Relaxed point defects in Sc7Te6Sb3 (P-31m)

Each is one defect in a periodic cell, named by the atoms that it adds and removes. Nearby atoms may have rearranged, and its site needn't be the most stable one. Unless it was free, the lattice is the bulk crystal's, which may come from another functional.

One interstitial H atom (HSb9Sc21Te18), relaxed in r2SCAN+rVV10 with the lattice free:
49
Lattice="-10.6602 -6.1547 -0.0001 0.0254 -12.3533 0.0107 -14.2761 24.7271 10.1437" pbc="T T T"
Te -11.842 -12.36 1.633
Te -8.304 -10.305 1.625
Te -11.851 -8.248 1.638
Te -4.745 -8.247 1.613
Te -8.293 -6.202 1.628
Te -11.859 -4.13 1.632
Te -4.73 -4.146 1.625
Te -4.74 -0.014 1.631
Te -8.296 -2.074 1.661
Sc -13.025 -6.188 3.329
Sc -9.489 -4.168 3.313
Sc -13.074 -2.056 3.294
Sc -5.895 -2.095 3.303
Sc -9.501 -0.004 3.308
Sc -13.053 2.043 3.32
Sc -5.95 2.07 3.269
Sc -9.51 4.112 3.32
Sc -5.942 6.161 3.312
Sb -17.709 -6.138 5.046
Sb -14.245 -4.137 5.046
Sb -10.725 -2.105 5.046
H -8.792 -0.99 5.046
Sb -14.239 -0.01 5.034
Sb -14.234 4.107 5.048
Sb -7.125 4.103 5.034
Sb -10.693 6.157 5.048
Sb -7.138 8.224 5.032
Sb -10.671 2.035 5.051
Sc -18.982 0.003 6.762
Sc -15.418 2.036 6.762
Sc -18.979 4.102 6.775
Sc -11.86 4.102 6.771
Sc -15.407 6.141 6.813
Sc -11.882 8.189 6.788
Sc -18.987 8.271 6.779
Sc -15.436 10.297 6.753
Sc -11.919 12.35 6.769
Te -20.168 6.181 8.421
Te -13.071 10.278 8.45
Te -16.633 12.344 8.444
Te -20.19 14.408 8.449
Te -16.607 8.231 8.451
Te -20.18 10.305 8.457
Te -13.082 14.402 8.454
Te -16.641 16.444 8.457
Te -13.079 18.497 8.469
Sc -14.264 12.336 10.118
Sc -21.365 12.357 10.133
Sc -17.822 18.53 10.093
